Relaxed surfaces of CaCo2Fe2 (I4/mmm)

Miller indices refer to the conventional cell with roughly a = 4.0 Å, c = 9.7 Å. A slab's termination, or an adsorbate's site, needn't be the most stable one. Unless it was free, the lattice is the bulk crystal's, which may come from another functional.

A (001) slab (3 Ca, 6 Co and 6 Fe atoms, net moment 26.7 μB), relaxed in r2SCAN with the first 5 atoms held:
15
Lattice="4.0549 0 0 0 4.0549 0 0 0 28.2331" pbc="T T F"
Ca 2.027 2.027 12.336
Fe 0 0 13.602
Co 2.027 0 14.75
Co 0 2.027 14.75
Fe 2.027 2.027 15.897
Ca 0 0 7.644
Fe 2.027 2.027 8.756
Co 2.027 0 9.895
Co 0 2.027 9.895
Fe 0 0 11.067
Ca 0 0 17.165
Fe 2.027 2.027 18.442
Co 2.027 0 19.603
Co 0 2.027 19.603
Fe 0 0 20.782

A (001) slab (6 Ca, 12 Co and 12 Fe atoms, net moment 52.7 μB), relaxed in r2SCAN:
30
Lattice="4.0549 0 0 0 8.1097 0 0 0 29.4992" pbc="T T F"
Ca 0 8.102 7.724
Fe 2.027 5.927 8.747
Fe 2.027 2.169 8.751
Co 2.027 8.103 9.77
Co 0 2.072 9.891
Co 0 6.025 9.891
Co 2.027 4.05 10.048
Fe 0 8.104 10.976
Fe 0 4.049 11.156
Ca 2.027 2.009 12.337
Ca 2.027 6.094 12.33
Fe 0 4.068 13.65
Fe 0 8.095 13.562
Co 0 2.005 14.725
Co 2.027 8.088 14.727
Co 2.027 4.077 14.774
Co 0 6.104 14.772
Fe 2.027 2.015 15.849
Fe 2.027 6.097 15.937
Ca 0 4.074 17.162
Ca 0 8.098 17.169
Fe 2.027 2.034 18.343
Fe 2.027 6.088 18.523
Co 0 2.032 19.451
Co 2.027 0.058 19.608
Co 2.027 4.01 19.608
Co 0 6.089 19.729
Fe 0 3.913 20.748
Fe 0 0.155 20.752
Ca 2.027 6.09 21.775

A (103) slab (5 Ca, 10 Co and 10 Fe atoms, net moment 44.7 μB), relaxed in r2SCAN:
25
Lattice="4.0549 0 0 -2.0274 7.7646 0 0 0 26.3621" pbc="T T F"
Fe 0 6.819 7.623
Co 2.027 1.307 7.769
Ca 2.027 4.474 8.18
Fe 0 2.117 8.643
Co 2.027 7.581 8.634
Co 0 6.172 9.835
Fe 0 3.906 10.411
Ca 2.027 1.481 10.776
Fe 2.027 6.859 10.846
Co 2.027 4.574 11.29
Co 0 2.925 12.532
Fe 0 0.607 12.926
Ca 0 6 13.181
Fe 2.027 3.629 13.436
Co 2.027 1.31 13.83
Co 2.027 7.426 15.072
Fe 2.027 5.141 15.516
Ca 0 2.755 15.586
Fe 2.027 0.33 15.951
Co 0 5.828 16.527
Fe 2.027 2.119 17.719
Co 2.027 4.42 17.728
Ca 2.027 7.527 18.183
Co 0 2.929 18.593
Fe 0 5.182 18.739

A (105) slab (12 Ca, 24 Co and 24 Fe atoms, net moment 108.3 μB), relaxed in r2SCAN:
60
Lattice="4.0549 0 0 0 22.4549 0 0 0 25.4785" pbc="T T F"
Ca 0 0.106 7.35
Fe 2.027 2.44 7.444
Fe 0 12.385 7.968
Co 2.027 4.594 8.154
Co 0 14.586 8.5
Co 0 2.904 8.602
Co 2.027 13.406 9.091
Fe 2.027 15.75 9.062
Fe 0 5.147 9.204
Ca 0 18.547 9.159
Fe 2.027 21.136 9.163
Co 2.027 1.066 9.32
Ca 2.027 7.63 9.354
Fe 0 10.139 9.435
Co 0 21.642 10.147
Co 0 12.276 10.19
Fe 0 1.524 10.478
Co 2.027 10.541 10.607
Co 2.027 19.712 11.007
Ca 2.027 3.898 11.085
Fe 2.027 17.339 11.176
Fe 0 6.438 11.339
Fe 2.027 12.758 11.299
Co 0 8.796 11.354
Ca 0 15.059 11.379
Fe 0 20.223 11.988
Co 0 17.905 12.189
Ca 2.027 0.206 12.321
Co 2.027 6.832 12.362
Fe 2.027 9.202 12.496
Fe 0 2.513 12.982
Co 0 4.884 13.117
Ca 0 11.51 13.157
Co 2.027 16.266 13.289
Fe 2.027 13.947 13.49
Co 2.027 2.92 14.125
Fe 2.027 5.277 14.14
Ca 2.027 19.112 14.1
Fe 0 21.413 14.179
Fe 0 16.832 14.303
Ca 0 7.818 14.394
Co 0 14.458 14.472
Co 0 1.175 14.871
Fe 2.027 10.191 15.001
Co 2.027 12.529 15.331
Co 2.027 21.894 15.288
Fe 2.027 1.577 16.043
Ca 0 4.086 16.124
Co 0 10.65 16.158
Fe 2.027 6.569 16.274
Fe 0 13.035 16.315
Ca 2.027 15.624 16.319
Fe 0 18.421 16.416
Co 0 20.765 16.388
Co 2.027 8.811 16.877
Co 2.027 19.585 16.979
Co 0 7.122 17.325
Fe 2.027 21.786 17.511
Fe 0 9.276 18.035
Ca 2.027 11.609 18.129

A (116) slab (8 Ca, 16 Co and 16 Fe atoms, net moment 71.3 μB), relaxed in r2SCAN:
40
Lattice="5.7344 0 0 0 9.8632 0 0 0 25.439" pbc="T T F"
Fe 0 3.14 7.648
Ca 0 0.016 7.849
Co 1.675 4.631 8.055
Co 4.06 4.631 8.055
Fe 0 6.265 8.079
Fe 2.867 0.604 8.725
Ca 2.867 7.253 9.181
Co 1.487 2.369 9.262
Co 4.248 2.369 9.262
Fe 2.867 4.181 9.934
Fe 0 7.913 10.083
Co 1.476 9.732 10.433
Co 4.258 9.732 10.433
Ca 0 4.755 10.721
Fe 0 1.641 10.886
Co 1.413 7.311 11.827
Co 4.321 7.311 11.827
Fe 2.867 5.494 12.042
Ca 2.867 2.233 12.155
Fe 2.867 9.062 12.214
Fe 0 2.747 13.225
Ca 0 9.575 13.284
Fe 0 6.314 13.397
Co 1.454 4.498 13.612
Co 4.281 4.498 13.612
Fe 2.867 0.305 14.553
Ca 2.867 7.054 14.718
Co 1.391 2.077 15.006
Co 4.343 2.077 15.006
Fe 2.867 3.895 15.356
Fe 0 7.628 15.505
Co 1.381 9.439 16.177
Co 4.354 9.439 16.177
Ca 0 4.555 16.258
Fe 0 1.342 16.714
Fe 2.867 5.544 17.36
Co 1.192 7.177 17.384
Co 4.542 7.177 17.384
Ca 2.867 1.93 17.59
Fe 2.867 8.669 17.791
